Relaxed structures from a DFT study of C at the Σ3 (111)[1-10] symmetric tilt grain boundary in bcc Mo

They can include metastable forms and reference structures, such as a clean host or a free molecule. Learned potentials proposed many of the starting structures, and made any amorphous part.

A periodic cell (CMo120), relaxed in r2SCAN with the first 20 atoms held:
121
Lattice="8.9117 0 0 4.4559 7.7178 0 0 0 27.8113" pbc="T T T"
Mo 3.343 1.931 0.007
Mo 7.799 1.931 0.007
Mo 5.571 5.79 0.007
Mo 10.027 5.79 0.007
Mo 1.059 0.777 1.217
Mo 5.514 0.777 1.217
Mo 3.287 4.636 1.217
Mo 7.742 4.636 1.217
Mo 5.517 3.34 1.918
Mo 9.973 3.34 1.918
Mo 7.745 7.199 1.918
Mo 12.201 7.199 1.918
Mo 5.622 3.091 25.906
Mo 10.078 3.091 25.906
Mo 7.85 6.95 25.906
Mo 12.306 6.95 25.906
Mo 1.17 0.511 26.603
Mo 5.626 0.511 26.603
Mo 3.398 4.37 26.603
Mo 7.854 4.37 26.603
Mo 3.288 2.056 2.853
Mo 7.744 2.056 2.854
Mo 5.516 5.915 2.854
Mo 9.972 5.915 2.855
Mo 1.067 0.757 3.783
Mo 5.522 0.757 3.785
Mo 3.295 4.615 3.785
Mo 7.75 4.615 3.785
Mo 5.521 3.33 4.672
Mo 9.978 3.33 4.672
Mo 7.749 7.191 4.673
Mo 12.206 7.19 4.672
Mo 3.295 2.036 5.575
Mo 7.752 2.037 5.575
Mo 5.524 5.896 5.573
Mo 9.978 5.895 5.572
Mo 1.072 0.747 6.495
Mo 5.528 0.745 6.492
Mo 3.298 4.606 6.492
Mo 7.754 4.604 6.491
Mo 5.527 3.314 7.399
Mo 9.984 3.316 7.399
Mo 7.758 7.171 7.4
Mo 12.211 7.171 7.394
Mo 3.306 2.025 8.316
Mo 7.761 2.025 8.315
Mo 5.534 5.882 8.312
Mo 9.981 5.879 8.316
Mo 1.079 0.731 9.212
Mo 5.537 0.731 9.22
Mo 3.305 4.59 9.218
Mo 7.757 4.583 9.221
Mo 5.541 3.296 10.107
Mo 9.999 3.279 10.109
Mo 7.758 7.168 10.109
Mo 12.225 7.156 10.086
Mo 3.327 2.014 11.038
Mo 7.765 2.001 11.05
Mo 5.539 5.861 11.032
Mo 9.97 5.852 11.023
Mo 1.079 0.692 12.022
Mo 5.545 0.727 11.979
Mo 3.321 4.554 11.967
Mo 7.775 4.569 11.968
Mo 12.117 7.06 12.636
Mo 5.567 3.304 12.69
Mo 10.029 3.303 12.688
Mo 7.817 7.152 12.683
C 0.273 0.157 13.912
Mo 3.376 1.948 13.913
Mo 7.917 1.893 13.928
Mo 10.004 5.774 13.912
Mo 5.599 5.906 13.895
Mo 5.631 3.156 15.134
Mo 10.09 3.185 15.142
Mo 7.864 7.02 15.136
Mo 12.167 6.957 15.183
Mo 1.129 0.58 15.803
Mo 3.389 4.429 15.842
Mo 5.594 0.587 15.855
Mo 7.831 4.437 15.855
Mo 3.392 1.864 16.786
Mo 7.831 1.856 16.791
Mo 5.599 5.714 16.773
Mo 10.038 5.7 16.8
Mo 5.608 3.139 17.716
Mo 10.072 3.124 17.715
Mo 7.824 7.009 17.714
Mo 12.295 6.997 17.736
Mo 1.155 0.556 18.612
Mo 5.61 0.555 18.605
Mo 3.384 4.418 18.603
Mo 7.83 4.415 18.602
Mo 3.385 1.84 19.507
Mo 7.84 1.842 19.509
Mo 5.613 5.698 19.508
Mo 10.061 5.694 19.506
Mo 5.611 3.117 20.424
Mo 10.068 3.12 20.423
Mo 7.842 6.976 20.423
Mo 12.294 6.976 20.428
Mo 1.161 0.54 21.327
Mo 5.617 0.538 21.331
Mo 3.387 4.399 21.33
Mo 7.842 4.398 21.332
Mo 3.389 1.816 22.248
Mo 7.846 1.817 22.248
Mo 5.618 5.675 22.247
Mo 10.073 5.675 22.249
Mo 5.619 3.098 23.151
Mo 10.077 3.097 23.151
Mo 7.847 6.959 23.151
Mo 12.304 6.957 23.151
Mo 1.163 0.528 24.04
Mo 5.619 0.529 24.037
Mo 3.391 4.388 24.037
Mo 7.847 4.388 24.037
Mo 3.396 1.8 24.969
Mo 7.852 1.801 24.969
Mo 5.625 5.659 24.969
Mo 10.08 5.659 24.967

A periodic cell (CMo120), relaxed in r2SCAN with the first 20 atoms held:
121
Lattice="8.9117 0 0 4.4559 7.7178 0 0 0 27.8113" pbc="T T T"
Mo 3.343 1.931 0.007
Mo 7.799 1.931 0.007
Mo 5.571 5.79 0.007
Mo 10.027 5.79 0.007
Mo 1.059 0.777 1.217
Mo 5.514 0.777 1.217
Mo 3.287 4.636 1.217
Mo 7.742 4.636 1.217
Mo 5.517 3.34 1.918
Mo 9.973 3.34 1.918
Mo 7.745 7.199 1.918
Mo 12.201 7.199 1.918
Mo 5.622 3.091 25.906
Mo 10.078 3.091 25.906
Mo 7.85 6.95 25.906
Mo 12.306 6.95 25.906
Mo 1.17 0.511 26.603
Mo 5.626 0.511 26.603
Mo 3.398 4.37 26.603
Mo 7.854 4.37 26.603
Mo 3.289 2.057 2.854
Mo 7.744 2.056 2.854
Mo 5.517 5.915 2.853
Mo 9.972 5.914 2.855
Mo 1.067 0.758 3.783
Mo 5.523 0.758 3.785
Mo 3.295 4.616 3.785
Mo 7.75 4.617 3.785
Mo 5.522 3.333 4.672
Mo 9.977 3.332 4.671
Mo 7.749 7.191 4.672
Mo 12.207 7.191 4.671
Mo 3.295 2.037 5.574
Mo 7.751 2.037 5.574
Mo 5.524 5.898 5.574
Mo 9.979 5.898 5.572
Mo 1.071 0.746 6.494
Mo 5.527 0.747 6.49
Mo 3.297 4.605 6.492
Mo 7.757 4.605 6.492
Mo 5.529 3.316 7.399
Mo 9.985 3.319 7.395
Mo 7.759 7.173 7.399
Mo 12.211 7.173 7.399
Mo 3.305 2.022 8.314
Mo 7.758 2.023 8.315
Mo 5.531 5.88 8.314
Mo 9.987 5.89 8.317
Mo 1.077 0.731 9.209
Mo 5.534 0.735 9.221
Mo 3.303 4.587 9.219
Mo 7.763 4.586 9.22
Mo 5.537 3.292 10.106
Mo 9.992 3.288 10.092
Mo 7.751 7.152 10.105
Mo 12.234 7.154 10.105
Mo 3.312 2.007 11.039
Mo 7.766 2.008 11.046
Mo 5.538 5.847 11.036
Mo 9.993 5.884 11.029
Mo 1.089 0.708 12.004
Mo 5.542 0.709 11.969
Mo 3.321 4.564 11.973
Mo 7.763 4.559 11.979
Mo 5.539 3.259 12.686
Mo 10.005 3.385 12.661
Mo 7.787 7.094 12.676
Mo 12.211 7.097 12.679
C 1.115 1.612 13.91
Mo 3.254 1.843 13.908
Mo 7.888 1.842 13.92
Mo 5.57 5.749 13.912
Mo 10.025 5.812 13.918
Mo 5.601 3.106 15.13
Mo 7.829 6.967 15.129
Mo 12.277 6.963 15.131
Mo 10.048 3.303 15.21
Mo 1.138 0.602 15.789
Mo 3.393 4.425 15.849
Mo 5.599 0.566 15.857
Mo 7.804 4.431 15.854
Mo 3.372 1.854 16.779
Mo 7.83 1.853 16.786
Mo 5.602 5.691 16.784
Mo 10.059 5.745 16.804
Mo 5.604 3.131 17.716
Mo 10.06 3.13 17.745
Mo 7.813 6.996 17.711
Mo 12.307 6.994 17.711
Mo 1.152 0.551 18.608
Mo 5.607 0.562 18.602
Mo 3.38 4.411 18.605
Mo 7.835 4.412 18.605
Mo 3.384 1.835 19.509
Mo 7.835 1.834 19.51
Mo 5.61 5.695 19.507
Mo 10.066 5.706 19.506
Mo 5.612 3.118 20.424
Mo 10.068 3.12 20.431
Mo 7.841 6.975 20.422
Mo 12.294 6.975 20.422
Mo 1.159 0.537 21.327
Mo 5.614 0.539 21.333
Mo 3.385 4.397 21.33
Mo 7.844 4.397 21.331
Mo 3.39 1.815 22.247
Mo 7.845 1.814 22.248
Mo 5.617 5.676 22.247
Mo 10.073 5.677 22.25
Mo 5.62 3.099 23.151
Mo 10.076 3.098 23.151
Mo 7.846 6.957 23.151
Mo 12.305 6.957 23.15
Mo 1.163 0.529 24.04
Mo 5.619 0.529 24.037
Mo 3.392 4.388 24.038
Mo 7.847 4.388 24.038
Mo 3.397 1.8 24.968
Mo 7.851 1.801 24.968
Mo 5.624 5.659 24.97
Mo 10.08 5.659 24.967

A periodic cell (CMo120), relaxed in r2SCAN with the first 20 atoms held:
121
Lattice="8.9117 0 0 4.4559 7.7178 0 0 0 27.8113" pbc="T T T"
Mo 3.343 1.931 0.007
Mo 7.799 1.931 0.007
Mo 5.571 5.79 0.007
Mo 10.027 5.79 0.007
Mo 1.059 0.777 1.217
Mo 5.514 0.777 1.217
Mo 3.287 4.636 1.217
Mo 7.742 4.636 1.217
Mo 5.517 3.34 1.918
Mo 9.973 3.34 1.918
Mo 7.745 7.199 1.918
Mo 12.201 7.199 1.918
Mo 5.622 3.091 25.906
Mo 10.078 3.091 25.906
Mo 7.85 6.95 25.906
Mo 12.306 6.95 25.906
Mo 1.17 0.511 26.603
Mo 5.626 0.511 26.603
Mo 3.398 4.37 26.603
Mo 7.854 4.37 26.603
Mo 3.288 2.056 2.854
Mo 7.743 2.055 2.853
Mo 5.515 5.914 2.854
Mo 9.971 5.914 2.856
Mo 1.066 0.755 3.783
Mo 5.522 0.755 3.785
Mo 3.293 4.614 3.785
Mo 7.749 4.613 3.785
Mo 5.521 3.328 4.672
Mo 9.975 3.328 4.672
Mo 7.748 7.188 4.672
Mo 12.204 7.19 4.673
Mo 3.293 2.034 5.575
Mo 7.75 2.033 5.575
Mo 5.521 5.893 5.573
Mo 9.979 5.893 5.572
Mo 1.067 0.744 6.495
Mo 5.522 0.741 6.492
Mo 3.297 4.601 6.49
Mo 7.753 4.603 6.492
Mo 5.528 3.31 7.399
Mo 9.982 3.312 7.4
Mo 7.756 7.168 7.393
Mo 12.208 7.168 7.4
Mo 3.298 2.023 8.315
Mo 7.754 2.02 8.316
Mo 5.524 5.878 8.313
Mo 9.992 5.874 8.316
Mo 1.071 0.728 9.215
Mo 5.527 0.727 9.219
Mo 3.307 4.58 9.221
Mo 7.757 4.585 9.219
Mo 5.529 3.292 10.107
Mo 9.98 3.273 10.111
Mo 7.756 7.152 10.08
Mo 12.226 7.165 10.112
Mo 3.306 1.998 11.046
Mo 7.744 2.01 11.04
Mo 10.018 5.844 11.019
Mo 5.535 5.859 11.036
Mo 1.1 0.686 12.033
Mo 5.54 0.726 11.975
Mo 7.755 4.546 11.97
Mo 3.303 4.566 11.966
Mo 7.893 7.053 12.618
Mo 5.506 3.3 12.693
Mo 9.962 3.298 12.692
Mo 12.179 7.149 12.69
C 1.951 0.156 13.913
Mo 3.218 1.893 13.92
Mo 7.759 1.946 13.913
Mo 10.042 5.773 13.91
Mo 5.535 5.907 13.9
Mo 5.568 3.157 15.137
Mo 10.015 3.188 15.146
Mo 12.234 7.019 15.143
Mo 7.919 6.961 15.167
Mo 1.141 0.582 15.815
Mo 7.809 4.433 15.844
Mo 5.594 0.585 15.852
Mo 3.365 4.437 15.854
Mo 3.371 1.857 16.787
Mo 7.81 1.865 16.787
Mo 5.6 5.714 16.776
Mo 10.07 5.705 16.796
Mo 5.597 3.141 17.717
Mo 10.046 3.127 17.717
Mo 7.821 6.999 17.732
Mo 12.29 7.009 17.717
Mo 1.146 0.557 18.614
Mo 5.6 0.557 18.604
Mo 3.381 4.416 18.602
Mo 7.829 4.42 18.603
Mo 3.376 1.843 19.509
Mo 7.83 1.842 19.507
Mo 5.604 5.699 19.509
Mo 10.066 5.696 19.506
Mo 5.609 3.119 20.424
Mo 10.065 3.122 20.424
Mo 7.839 6.977 20.428
Mo 12.29 6.977 20.424
Mo 1.154 0.541 21.328
Mo 5.609 0.539 21.331
Mo 3.384 4.399 21.332
Mo 7.84 4.401 21.33
Mo 3.386 1.817 22.248
Mo 7.843 1.817 22.248
Mo 5.614 5.677 22.248
Mo 10.071 5.676 22.25
Mo 5.618 3.099 23.151
Mo 10.073 3.098 23.151
Mo 7.845 6.958 23.151
Mo 12.302 6.959 23.151
Mo 1.161 0.529 24.04
Mo 5.618 0.53 24.037
Mo 3.39 4.389 24.037
Mo 7.845 4.388 24.037
Mo 3.396 1.801 24.969
Mo 7.851 1.801 24.969
Mo 5.623 5.659 24.969
Mo 10.079 5.659 24.967

A periodic cell (CMo120), relaxed in r2SCAN with the first 20 atoms held:
121
Lattice="8.9117 0 0 4.4559 7.7178 0 0 0 27.8113" pbc="T T T"
Mo 3.343 1.931 0.007
Mo 7.799 1.931 0.007
Mo 5.571 5.79 0.007
Mo 10.027 5.79 0.007
Mo 1.059 0.777 1.217
Mo 5.514 0.777 1.217
Mo 3.287 4.636 1.217
Mo 7.742 4.636 1.217
Mo 5.517 3.34 1.918
Mo 9.973 3.34 1.918
Mo 7.745 7.199 1.918
Mo 12.201 7.199 1.918
Mo 5.622 3.091 25.906
Mo 10.078 3.091 25.906
Mo 7.85 6.95 25.906
Mo 12.306 6.95 25.906
Mo 1.17 0.511 26.603
Mo 5.626 0.511 26.603
Mo 3.398 4.37 26.603
Mo 7.854 4.37 26.603
Mo 3.289 2.056 2.854
Mo 7.743 2.056 2.853
Mo 5.516 5.914 2.854
Mo 9.972 5.915 2.853
Mo 1.067 0.757 3.785
Mo 5.523 0.756 3.787
Mo 3.295 4.615 3.787
Mo 7.751 4.615 3.787
Mo 5.522 3.33 4.672
Mo 9.977 3.33 4.67
Mo 7.75 7.189 4.67
Mo 12.205 7.189 4.67
Mo 3.295 2.036 5.575
Mo 7.752 2.036 5.575
Mo 5.523 5.895 5.574
Mo 9.979 5.894 5.576
Mo 1.071 0.743 6.492
Mo 5.527 0.743 6.492
Mo 3.298 4.603 6.492
Mo 7.755 4.603 6.493
Mo 5.529 3.311 7.4
Mo 9.985 3.315 7.402
Mo 7.759 7.17 7.398
Mo 12.21 7.17 7.399
Mo 3.303 2.022 8.312
Mo 7.759 2.023 8.313
Mo 5.531 5.878 8.312
Mo 9.987 5.877 8.318
Mo 1.076 0.731 9.203
Mo 5.533 0.724 9.224
Mo 3.302 4.588 9.224
Mo 7.764 4.587 9.224
Mo 5.536 3.29 10.107
Mo 9.992 3.286 10.123
Mo 7.765 7.149 10.107
Mo 12.22 7.15 10.11
Mo 3.307 2.006 11.029
Mo 7.766 2.007 11.033
Mo 5.538 5.856 11.028
Mo 9.996 5.853 11.058
Mo 1.088 0.685 11.928
Mo 5.542 0.696 11.952
Mo 3.304 4.57 11.966
Mo 7.778 4.569 11.968
Mo 5.537 3.284 12.682
Mo 7.763 7.139 12.7
Mo 12.24 7.143 12.709
Mo 9.998 3.253 12.754
Mo 3.365 1.926 13.841
Mo 7.769 1.926 13.852
Mo 5.568 5.751 13.886
Mo 10.023 5.796 13.922
Mo 1.123 0.614 14.718
Mo 5.598 3.088 15.146
Mo 10.05 3.255 15.23
Mo 7.876 6.946 15.158
Mo 12.22 6.943 15.166
Mo 3.401 4.414 15.847
Mo 7.795 4.418 15.845
Mo 5.596 0.566 15.853
C 1.142 1.53 16.606
Mo 3.268 1.787 16.722
Mo 7.93 1.787 16.725
Mo 5.601 5.692 16.756
Mo 10.056 5.731 16.802
Mo 5.604 3.128 17.714
Mo 7.838 6.95 17.725
Mo 12.283 6.951 17.724
Mo 10.06 3.271 17.833
Mo 1.151 0.556 18.531
Mo 5.607 0.574 18.586
Mo 3.402 4.399 18.61
Mo 7.812 4.4 18.609
Mo 3.386 1.835 19.494
Mo 7.832 1.835 19.495
Mo 5.609 5.692 19.503
Mo 10.066 5.73 19.532
Mo 5.612 3.111 20.424
Mo 10.068 3.118 20.45
Mo 7.833 6.978 20.416
Mo 12.302 6.978 20.416
Mo 1.159 0.54 21.318
Mo 5.614 0.55 21.332
Mo 3.39 4.397 21.334
Mo 7.839 4.397 21.334
Mo 3.39 1.814 22.246
Mo 7.845 1.814 22.246
Mo 5.617 5.679 22.241
Mo 10.073 5.682 22.249
Mo 5.619 3.102 23.148
Mo 7.845 6.96 23.147
Mo 12.305 6.96 23.147
Mo 10.075 3.098 23.153
Mo 1.163 0.531 24.039
Mo 5.619 0.53 24.036
Mo 3.392 4.39 24.037
Mo 7.846 4.39 24.037
Mo 3.397 1.8 24.967
Mo 7.851 1.8 24.967
Mo 5.624 5.662 24.968
Mo 10.08 5.66 24.969

A periodic cell (Mo120), relaxed in r2SCAN with the first 20 atoms held:
120
Lattice="8.9117 0 0 4.4559 7.7178 0 0 0 27.8113" pbc="T T T"
Mo 3.343 1.931 0.007
Mo 7.799 1.931 0.007
Mo 5.571 5.79 0.007
Mo 10.027 5.79 0.007
Mo 1.059 0.777 1.217
Mo 5.514 0.777 1.217
Mo 3.287 4.636 1.217
Mo 7.742 4.636 1.217
Mo 5.517 3.34 1.918
Mo 9.973 3.34 1.918
Mo 7.745 7.199 1.918
Mo 12.201 7.199 1.918
Mo 5.622 3.091 25.906
Mo 10.078 3.091 25.906
Mo 7.85 6.95 25.906
Mo 12.306 6.95 25.906
Mo 1.17 0.511 26.603
Mo 5.626 0.511 26.603
Mo 3.398 4.37 26.603
Mo 7.854 4.37 26.603
Mo 3.288 2.057 2.856
Mo 7.743 2.057 2.856
Mo 5.516 5.915 2.856
Mo 9.972 5.915 2.856
Mo 1.066 0.759 3.786
Mo 5.522 0.758 3.789
Mo 3.294 4.617 3.79
Mo 7.75 4.617 3.79
Mo 5.521 3.333 4.675
Mo 9.976 3.332 4.674
Mo 7.749 7.192 4.674
Mo 12.205 7.192 4.674
Mo 3.294 2.039 5.58
Mo 7.751 2.039 5.58
Mo 5.523 5.9 5.58
Mo 9.979 5.898 5.581
Mo 1.069 0.748 6.5
Mo 5.526 0.748 6.499
Mo 3.297 4.607 6.498
Mo 7.754 4.607 6.499
Mo 5.527 3.318 7.405
Mo 9.984 3.321 7.41
Mo 7.759 7.174 7.408
Mo 12.208 7.175 7.409
Mo 3.301 2.028 8.32
Mo 7.758 2.027 8.32
Mo 5.529 5.885 8.319
Mo 9.986 5.884 8.325
Mo 1.075 0.734 9.213
Mo 5.531 0.733 9.234
Mo 3.302 4.594 9.234
Mo 7.76 4.594 9.234
Mo 5.535 3.298 10.106
Mo 9.99 3.292 10.128
Mo 7.761 7.159 10.122
Mo 12.221 7.16 10.125
Mo 3.307 2.01 11.047
Mo 7.763 2.011 11.049
Mo 5.536 5.87 11.044
Mo 9.994 5.865 11.064
Mo 1.087 0.703 11.966
Mo 5.54 0.705 11.97
Mo 3.303 4.579 11.97
Mo 7.775 4.578 11.971
Mo 5.535 3.293 12.67
Mo 9.995 3.269 12.743
Mo 7.772 7.144 12.722
Mo 12.226 7.149 12.732
Mo 3.339 1.939 13.905
Mo 7.792 1.94 13.909
Mo 5.568 5.801 13.903
Mo 10.023 5.796 13.91
Mo 1.121 0.629 14.75
Mo 5.597 3.153 15.116
Mo 10.052 3.25 15.199
Mo 7.878 6.985 15.179
Mo 12.217 6.98 15.188
Mo 5.597 0.59 15.853
Mo 3.386 4.434 15.862
Mo 7.813 4.437 15.858
Mo 3.368 1.856 16.759
Mo 7.835 1.857 16.76
Mo 5.602 5.725 16.757
Mo 10.057 5.723 16.801
Mo 5.606 3.138 17.711
Mo 10.061 3.103 17.718
Mo 7.81 7.012 17.718
Mo 12.315 7.014 17.719
Mo 1.153 0.555 18.595
Mo 5.608 0.564 18.597
Mo 3.384 4.415 18.598
Mo 7.832 4.416 18.598
Mo 3.389 1.844 19.495
Mo 7.832 1.844 19.495
Mo 5.611 5.691 19.495
Mo 10.067 5.698 19.492
Mo 5.612 3.12 20.411
Mo 10.069 3.123 20.421
Mo 7.845 6.976 20.419
Mo 12.293 6.976 20.42
Mo 1.16 0.54 21.305
Mo 5.615 0.538 21.324
Mo 3.385 4.4 21.324
Mo 7.845 4.4 21.324
Mo 3.39 1.818 22.238
Mo 7.845 1.818 22.238
Mo 5.618 5.678 22.238
Mo 10.073 5.678 22.243
Mo 5.62 3.1 23.143
Mo 10.076 3.095 23.142
Mo 7.843 6.961 23.142
Mo 12.308 6.961 23.141
Mo 1.163 0.53 24.038
Mo 5.619 0.53 24.034
Mo 3.391 4.39 24.035
Mo 7.848 4.389 24.034
Mo 3.398 1.801 24.965
Mo 7.851 1.801 24.965
Mo 5.624 5.659 24.965
Mo 10.081 5.659 24.959

A periodic cell (CMo120), relaxed in r2SCAN with the first 20 atoms held:
121
Lattice="8.9117 0 0 4.4559 7.7178 0 0 0 27.8113" pbc="T T T"
Mo 3.343 1.931 0.007
Mo 7.799 1.931 0.007
Mo 5.571 5.79 0.007
Mo 10.027 5.79 0.007
Mo 1.059 0.777 1.217
Mo 5.514 0.777 1.217
Mo 3.287 4.636 1.217
Mo 7.742 4.636 1.217
Mo 5.517 3.34 1.918
Mo 9.973 3.34 1.918
Mo 7.745 7.199 1.918
Mo 12.201 7.199 1.918
Mo 5.622 3.091 25.906
Mo 10.078 3.091 25.906
Mo 7.85 6.95 25.906
Mo 12.306 6.95 25.906
Mo 1.17 0.511 26.603
Mo 5.626 0.511 26.603
Mo 3.398 4.37 26.603
Mo 7.854 4.37 26.603
Mo 3.289 2.056 2.853
Mo 7.744 2.056 2.853
Mo 5.517 5.915 2.854
Mo 9.972 5.916 2.853
Mo 1.068 0.757 3.787
Mo 5.523 0.757 3.788
Mo 3.295 4.617 3.785
Mo 7.751 4.616 3.787
Mo 5.523 3.331 4.67
Mo 9.978 3.332 4.67
Mo 7.75 7.19 4.672
Mo 12.206 7.19 4.67
Mo 3.296 2.038 5.575
Mo 7.753 2.037 5.575
Mo 5.525 5.896 5.575
Mo 9.98 5.896 5.575
Mo 1.071 0.746 6.492
Mo 5.529 0.746 6.493
Mo 3.301 4.606 6.492
Mo 7.756 4.604 6.493
Mo 5.534 3.313 7.399
Mo 9.984 3.313 7.401
Mo 7.76 7.174 7.4
Mo 12.215 7.177 7.4
Mo 3.304 2.023 8.312
Mo 7.763 2.023 8.318
Mo 5.534 5.884 8.313
Mo 9.989 5.882 8.313
Mo 1.077 0.733 9.224
Mo 5.539 0.732 9.225
Mo 3.305 4.59 9.204
Mo 7.765 4.588 9.223
Mo 5.54 3.297 10.109
Mo 9.999 3.298 10.12
Mo 7.768 7.154 10.105
Mo 12.224 7.15 10.114
Mo 3.311 2.009 11.027
Mo 5.544 5.867 11.031
Mo 9.996 5.864 11.034
Mo 7.775 2.005 11.056
Mo 3.331 4.568 11.934
Mo 1.079 0.717 11.962
Mo 5.554 0.714 11.953
Mo 7.774 4.56 11.964
Mo 5.542 3.291 12.705
Mo 10.011 3.287 12.739
Mo 7.764 7.145 12.681
Mo 12.234 7.114 12.725
Mo 3.365 1.918 13.833
Mo 7.785 1.926 13.918
Mo 5.607 5.816 13.888
Mo 10.021 5.826 13.856
Mo 3.364 4.485 14.733
Mo 7.882 7.041 15.147
Mo 5.679 3.141 15.163
Mo 9.977 3.112 15.211
Mo 12.309 7.115 15.184
Mo 1.18 0.568 15.846
Mo 7.829 4.47 15.838
Mo 5.602 0.587 15.861
C 2.542 3.959 16.603
Mo 3.379 1.982 16.721
Mo 10.164 5.664 16.729
Mo 7.819 1.857 16.803
Mo 5.625 5.729 16.757
Mo 5.649 3.159 17.726
Mo 7.84 7.002 17.714
Mo 12.329 7.021 17.725
Mo 9.944 3.071 17.825
Mo 3.383 4.418 18.534
Mo 1.177 0.549 18.61
Mo 5.594 0.551 18.588
Mo 7.838 4.444 18.608
Mo 3.387 1.841 19.493
Mo 7.811 1.824 19.532
Mo 5.614 5.703 19.503
Mo 10.069 5.705 19.496
Mo 5.61 3.125 20.417
Mo 10.067 3.119 20.448
Mo 7.847 6.983 20.424
Mo 12.3 6.973 20.419
Mo 1.163 0.54 21.334
Mo 5.605 0.535 21.333
Mo 3.387 4.399 21.32
Mo 7.843 4.403 21.333
Mo 3.393 1.821 22.245
Mo 7.841 1.817 22.249
Mo 5.617 5.676 22.241
Mo 10.077 5.679 22.245
Mo 5.617 3.101 23.148
Mo 7.844 6.957 23.147
Mo 12.303 6.957 23.147
Mo 10.076 3.1 23.152
Mo 1.164 0.53 24.037
Mo 5.619 0.531 24.036
Mo 3.39 4.388 24.039
Mo 7.847 4.39 24.037
Mo 3.397 1.801 24.967
Mo 7.851 1.8 24.968
Mo 5.622 5.659 24.969
Mo 10.08 5.661 24.967

A periodic cell (CMo120), relaxed in r2SCAN with the first 20 atoms held:
121
Lattice="8.9117 0 0 4.4559 7.7178 0 0 0 27.8113" pbc="T T T"
Mo 3.343 1.931 0.007
Mo 7.799 1.931 0.007
Mo 5.571 5.79 0.007
Mo 10.027 5.79 0.007
Mo 1.059 0.777 1.217
Mo 5.514 0.777 1.217
Mo 3.287 4.636 1.217
Mo 7.742 4.636 1.217
Mo 5.517 3.34 1.918
Mo 9.973 3.34 1.918
Mo 7.745 7.199 1.918
Mo 12.201 7.199 1.918
Mo 5.622 3.091 25.906
Mo 10.078 3.091 25.906
Mo 7.85 6.95 25.906
Mo 12.306 6.95 25.906
Mo 1.17 0.511 26.603
Mo 5.626 0.511 26.603
Mo 3.398 4.37 26.603
Mo 7.854 4.37 26.603
Mo 3.287 2.057 2.856
Mo 7.746 2.056 2.856
Mo 5.516 5.917 2.854
Mo 9.972 5.917 2.853
Mo 1.067 0.758 3.786
Mo 5.523 0.76 3.784
Mo 3.294 4.618 3.786
Mo 7.751 4.618 3.786
Mo 5.522 3.332 4.669
Mo 9.977 3.335 4.675
Mo 7.752 7.193 4.675
Mo 12.203 7.193 4.675
Mo 3.295 2.036 5.576
Mo 7.751 2.036 5.575
Mo 5.523 5.903 5.573
Mo 9.979 5.9 5.58
Mo 5.526 0.749 6.503
Mo 1.071 0.757 6.49
Mo 3.297 4.605 6.489
Mo 7.756 4.604 6.489
Mo 5.529 3.317 7.376
Mo 9.985 3.308 7.4
Mo 7.763 7.175 7.405
Mo 12.207 7.175 7.405
Mo 3.3 2.021 8.33
Mo 7.763 2.021 8.329
Mo 5.531 5.915 8.294
Mo 9.988 5.879 8.319
Mo 1.078 0.746 9.236
Mo 3.287 4.574 9.213
Mo 7.78 4.574 9.213
Mo 5.533 0.728 9.284
Mo 5.536 3.426 10.006
Mo 9.993 3.292 10.108
Mo 7.763 7.108 10.098
Mo 12.22 7.109 10.097
Mo 5.541 5.872 11.021
Mo 3.414 1.941 11.1
Mo 7.668 1.941 11.098
Mo 9.995 5.836 11.062
C 5.542 1.67 11.228
Mo 1.089 0.705 11.961
Mo 3.292 4.542 11.979
Mo 7.793 4.546 11.98
Mo 5.546 3.356 12.631
Mo 7.708 7.062 12.649
Mo 12.299 7.059 12.64
Mo 9.998 3.222 12.675
Mo 5.56 0.653 13.079
Mo 10.027 5.733 13.928
Mo 5.571 5.8 13.907
Mo 3.315 1.907 13.988
Mo 7.83 1.908 13.978
Mo 5.597 3.139 15.1
Mo 10.056 3.139 15.143
Mo 7.846 7.007 15.106
Mo 12.255 7.011 15.098
Mo 1.142 0.555 15.872
Mo 5.596 0.563 15.887
Mo 3.378 4.433 15.859
Mo 7.82 4.432 15.859
Mo 3.376 1.848 16.797
Mo 7.829 1.849 16.793
Mo 5.601 5.706 16.766
Mo 10.058 5.702 16.788
Mo 5.604 3.128 17.707
Mo 10.06 3.13 17.718
Mo 7.835 6.99 17.71
Mo 12.284 6.991 17.709
Mo 1.151 0.547 18.599
Mo 5.608 0.553 18.619
Mo 3.382 4.412 18.599
Mo 7.834 4.411 18.6
Mo 3.382 1.836 19.511
Mo 7.838 1.836 19.51
Mo 5.609 5.692 19.504
Mo 10.066 5.692 19.508
Mo 5.612 3.119 20.423
Mo 10.068 3.113 20.422
Mo 7.837 6.971 20.423
Mo 12.298 6.972 20.422
Mo 1.158 0.534 21.33
Mo 5.614 0.534 21.329
Mo 3.387 4.396 21.33
Mo 7.841 4.396 21.33
Mo 3.389 1.814 22.247
Mo 7.845 1.814 22.247
Mo 5.617 5.673 22.246
Mo 10.073 5.673 22.247
Mo 5.62 3.096 23.152
Mo 10.075 3.097 23.151
Mo 7.847 6.956 23.153
Mo 12.303 6.956 23.153
Mo 1.163 0.528 24.035
Mo 5.619 0.528 24.038
Mo 3.391 4.386 24.035
Mo 7.847 4.386 24.035
Mo 3.395 1.801 24.969
Mo 7.853 1.8 24.969
Mo 5.624 5.659 24.969
Mo 10.08 5.658 24.969
